Relaxed structures: Fd-3m ZnGa2O4(100) on I-42d MgGeP2(001)

1 cell of ZnGa2O4(100) on 1 of MgGeP2(001), with [011] along [100]; the film is strained by −2.4% and −2.4% in the plane and +2.9% along its normal. The learned potential PET-MAD placed the film on the substrate, for up to three pairs of terminations. DFT then relaxed up to 6 Å on each side of the interface, with the rest of the substrate held and the rest of the film rigid, and the same atoms of each slab alone.

The interface (18 Ga, 7 Ge, 7 Mg, 36 O, 14 P and 9 Zn atoms), relaxed in r2SCAN+rVV10:
91
Lattice="5.7457 0 0 0 5.7457 0 0 0 51.84" pbc="T T F"
P 1.785 5.027 6.514
Mg 2.581 3.058 7.805
Ge 0.434 5.415 8.157
P 4.481 4.212 9.193
P 1.267 1.479 9.297
Mg 2.942 0.008 10.542
Ge 5.731 2.866 10.655
P 1.465 4.161 11.906
P 4.308 1.596 11.955
Mg 0 0 13.256
Ge 2.873 2.873 13.256
P 1.61 1.436 14.579
P 4.136 4.309 14.579
Ge 2.873 0 15.903
Mg 0 2.873 15.903
P 4.309 1.263 17.226
P 1.436 4.483 17.226
Ge 0 0 18.549
Mg 2.873 2.873 18.549
P 1.287 1.44 19.846
P 4.482 4.297 19.885
Ge 0.034 2.859 21.186
Mg 2.822 5.722 21.201
P 4.369 1.538 22.457
P 1.34 4.189 22.604
Ge 2.966 2.876 23.645
Mg 5.421 5.577 24.179
O 3.846 4.169 24.601
P 1.651 1.39 24.875
Ga 3.096 5.51 25.694
O 4.703 0.655 25.835
Zn 1.854 2.24 26.926
O 3.286 4.912 27.566
Ga 4.848 0.697 27.686
O 0.243 4.933 27.801
O 3.44 2.143 28
O 0.302 2.179 28.043
Ga 4.693 3.636 28.045
Zn 1.812 4.934 28.919
O 4.712 0.75 29.839
Ga 3.282 2.045 30.013
Ga 0.394 2.065 30.031
O 4.687 3.419 29.958
O 1.843 0.732 30.123
O 1.845 3.393 30.138
Zn 4.717 5.003 31.091
O 0.514 2.06 32.019
O 3.174 2.069 32.019
Ga 1.844 0.629 32.146
Ga 1.844 3.502 32.144
O 0.515 4.933 32.273
O 3.174 4.942 32.273
Zn 4.717 2.065 33.217
O 1.84 0.522 34.161
O 1.848 3.609 34.159
Ga 0.407 4.938 34.288
Ga 3.28 4.939 34.287
O 4.713 0.523 34.413
O 4.721 3.609 34.413
Zn 1.845 2.066 35.358
O 0.301 4.942 36.301
O 3.387 4.933 36.301
Ga 4.717 0.629 36.427
Ga 4.717 3.502 36.428
O 0.301 2.069 36.555
O 3.388 2.06 36.555
Zn 1.844 4.938 37.499
O 4.721 0.736 38.442
O 4.713 3.395 38.443
Ga 0.407 2.066 38.569
Ga 3.28 2.065 38.57
O 1.848 0.737 38.695
O 1.84 3.396 38.696
Zn 4.799 4.939 39.626
O 0.514 2.069 40.581
O 3.162 2.08 40.594
Ga 1.828 0.623 40.711
Ga 1.817 3.506 40.698
O 3.186 4.916 40.738
O 0.546 4.93 40.868
Zn 4.736 2.177 41.777
Ga 3.422 4.918 42.623
O 1.95 0.492 42.701
O 1.938 3.62 42.837
O 4.696 0.577 42.931
O 4.784 3.697 42.981
Ga 0.494 4.942 43.126
Zn 2.366 2.031 43.852
Ga 4.815 0.833 44.877
O 0.462 5.532 44.941
O 3.437 1.758 45.339

The strained slab of Fd-3m ZnGa2O4(100) alone (18 Ga, 36 O and 9 Zn atoms), relaxed in r2SCAN+rVV10:
63
Lattice="5.7457 0 0 0 5.7457 0 0 0 33.6" pbc="T T F"
O 1.939 3.585 6.848
O 3.414 0.86 7.364
Ga 2.666 5.01 7.441
Zn 2.014 2.197 8.113
Ga 4.602 0.718 9.101
O 0.195 5.062 9.086
O 0.285 2.12 9.245
O 3.346 4.883 9.259
O 3.422 2.212 9.52
Ga 4.796 3.622 9.479
Zn 1.699 4.95 10.372
O 4.728 0.771 11.276
Ga 0.422 2.038 11.421
O 4.788 3.424 11.384
Ga 3.303 2.087 11.45
O 1.852 0.744 11.552
O 1.835 3.4 11.559
Zn 4.721 5.016 12.512
O 0.515 2.071 13.443
O 3.176 2.08 13.443
Ga 1.846 0.64 13.57
Ga 1.846 3.513 13.568
O 0.516 4.944 13.697
O 3.175 4.953 13.697
Zn 4.719 2.076 14.64
O 1.842 0.533 15.585
O 1.85 3.62 15.583
Ga 0.409 4.949 15.712
Ga 3.282 4.949 15.71
O 4.714 0.534 15.837
O 4.723 3.62 15.837
Zn 1.847 2.077 16.781
O 3.388 4.944 17.725
O 0.303 4.953 17.725
Ga 4.719 0.64 17.851
Ga 4.718 3.513 17.852
O 0.303 2.08 17.979
O 3.389 2.071 17.979
Zn 1.846 4.949 18.923
O 4.723 0.747 19.866
O 4.715 3.406 19.867
Ga 0.409 2.077 19.993
Ga 3.282 2.076 19.994
O 1.85 0.747 20.119
O 1.841 3.407 20.119
Zn 4.801 4.95 21.05
O 0.515 2.08 22.005
O 3.164 2.091 22.018
Ga 1.829 0.634 22.135
Ga 1.819 3.517 22.122
O 3.187 4.927 22.162
O 0.548 4.941 22.292
Zn 4.738 2.188 23.201
Ga 3.424 4.929 24.047
O 1.952 0.503 24.125
O 1.94 3.631 24.261
O 4.698 0.588 24.354
O 4.786 3.708 24.404
Ga 0.496 4.953 24.55
Zn 2.368 2.042 25.275
Ga 4.816 0.844 26.301
O 0.464 5.543 26.364
O 3.438 1.769 26.763

The interface (18 Ga, 7 Ge, 7 Mg, 36 O, 14 P and 9 Zn atoms), relaxed in r2SCAN+rVV10:
91
Lattice="5.7457 0 0 0 5.7457 0 0 0 51.84" pbc="T T F"
P 1.785 5.027 6.645
Mg 2.581 3.058 7.936
Ge 0.434 5.415 8.288
P 4.481 4.212 9.324
P 1.267 1.479 9.428
Mg 2.942 0.008 10.672
Ge 5.731 2.866 10.786
P 1.465 4.161 12.037
P 4.308 1.596 12.085
Mg 0 0 13.386
Ge 2.873 2.873 13.386
P 1.61 1.436 14.71
P 4.136 4.309 14.71
Ge 2.873 0 16.033
Mg 0 2.873 16.033
P 4.309 1.263 17.357
P 1.436 4.483 17.357
Ge 0 0 18.68
Mg 2.873 2.873 18.68
P 1.281 1.428 19.989
P 4.495 4.297 20.014
Ge 0.028 2.856 21.324
Mg 2.796 5.671 21.321
P 4.28 1.564 22.528
P 1.353 4.149 22.784
Ge 2.886 2.765 23.909
Mg 5.57 0.05 24.128
P 1.661 1.275 25.143
O 3.849 3.813 25.122
O 4.688 0.775 25.693
Ga 3.231 5.477 25.76
Zn 4.412 2.429 26.62
Ga 1.457 1.071 27.643
O 2.892 5.274 27.624
O 0.319 5.306 27.708
O 0.181 2.534 27.899
O 2.85 2.493 27.893
Ga 1.538 3.955 27.998
Zn 4.488 5.282 28.811
O 1.538 1.112 29.748
Ga 0.098 2.41 29.929
Ga 2.987 2.395 29.909
O 1.553 3.746 29.891
O 4.415 1.074 30.033
O 4.413 3.747 30.046
Zn 1.54 5.354 30.994
O 3.082 2.406 31.925
O 5.742 2.415 31.925
Ga 4.412 0.973 32.05
Ga 4.412 3.846 32.052
O 3.082 5.279 32.179
O 5.741 5.288 32.179
Zn 1.539 2.41 33.123
O 4.408 0.866 34.065
O 4.416 3.953 34.067
Ga 0.103 5.283 34.194
Ga 2.976 5.282 34.193
O 1.535 0.866 34.319
O 1.543 3.952 34.319
Zn 4.411 2.409 35.264
O 0.209 5.279 36.207
O 2.869 5.288 36.207
Ga 1.539 0.973 36.334
Ga 1.539 3.846 36.333
O 0.209 2.406 36.461
O 2.868 2.415 36.461
Zn 4.412 5.283 37.405
O 1.543 1.081 38.349
O 1.535 3.739 38.348
Ga 0.103 2.41 38.475
Ga 2.976 2.41 38.476
O 4.416 1.079 38.602
O 4.408 3.739 38.601
Zn 1.611 5.283 39.531
O 3.082 2.411 40.494
O 5.737 2.396 40.49
Ga 4.377 0.983 40.619
Ga 4.422 3.865 40.596
O 0.017 5.35 40.663
O 3.109 5.293 40.771
Zn 1.541 2.257 41.675
O 4.546 3.983 42.531
Ga 0.21 5.357 42.575
O 4.458 0.843 42.822
O 1.472 3.906 42.788
O 1.652 0.755 42.96
Ga 3.056 5.167 42.951
Zn 4.547 2.575 43.931
Ga 1.601 3.253 44.615
O 3.198 4 44.691
O 0.179 2.514 45.21

The strained slab of Fd-3m ZnGa2O4(100) alone (18 Ga, 36 O and 9 Zn atoms), relaxed in r2SCAN+rVV10:
63
Lattice="5.7457 0 0 0 5.7457 0 0 0 33.6" pbc="T T F"
O 4.303 0.902 6.865
O 2.831 3.627 7.383
Ga 3.578 5.222 7.459
Zn 4.233 2.289 8.131
Ga 1.645 3.768 9.12
O 0.307 5.17 9.105
O 0.216 2.366 9.263
O 2.901 5.349 9.279
Ga 1.452 0.865 9.498
O 2.825 2.274 9.539
Zn 4.549 5.283 10.39
O 1.519 3.716 11.295
O 1.459 1.062 11.403
Ga 0.08 2.449 11.44
Ga 2.944 2.399 11.469
O 4.413 1.087 11.579
O 4.395 3.743 11.572
Zn 1.526 5.216 12.531
O 3.071 2.406 13.462
O 5.731 2.416 13.462
Ga 4.401 0.974 13.588
Ga 4.401 3.847 13.589
O 3.071 5.28 13.716
O 5.73 5.289 13.716
Zn 1.528 2.411 14.66
O 4.397 0.867 15.603
O 4.405 3.954 15.604
Ga 0.092 5.284 15.731
Ga 2.965 5.283 15.73
O 1.524 0.867 15.856
O 1.532 3.953 15.857
Zn 4.4 2.41 16.801
O 0.198 5.279 17.745
O 2.858 5.289 17.744
Ga 1.528 0.974 17.871
Ga 1.528 3.847 17.87
O 0.198 2.407 17.998
O 2.857 2.416 17.999
Zn 4.401 5.284 18.942
O 1.532 1.081 19.887
O 1.524 3.74 19.885
Ga 0.092 2.41 20.012
Ga 2.965 2.411 20.013
O 4.405 1.08 20.139
O 4.397 3.739 20.138
Zn 1.6 5.284 21.069
O 3.071 2.411 22.031
O 5.726 2.397 22.027
Ga 4.411 3.866 22.133
Ga 4.366 0.983 22.156
O 0.006 5.351 22.2
O 3.098 5.294 22.308
Zn 1.53 2.258 23.212
O 4.535 3.984 24.068
Ga 0.199 5.357 24.112
O 1.462 3.907 24.326
O 4.447 0.844 24.359
O 1.641 0.756 24.497
Ga 3.045 5.168 24.489
Zn 4.536 2.575 25.468
Ga 1.59 3.254 26.152
O 3.187 4 26.229
O 0.169 2.515 26.747
